Relaxed crystal structures

Cs4KLiGa2F12 (R-3m), relaxed in r2SCAN:
{"group": "R-3m", "cell": {"a": 6.311, "c": 30.552}, "sites": [["Cs", "6c", 0, 0, 0.1331], ["Cs", "6c", 0, 0, 0.2862], ["K", "3a", 0, 0, 0], ["Li", "3b", 0, 0, 0.5], ["Ga", "6c", 0, 0, 0.416], ["F", "18h", 0.1369, 0.8631, 0.4556], ["F", "18h", 0.143, 0.857, 0.6181]]}
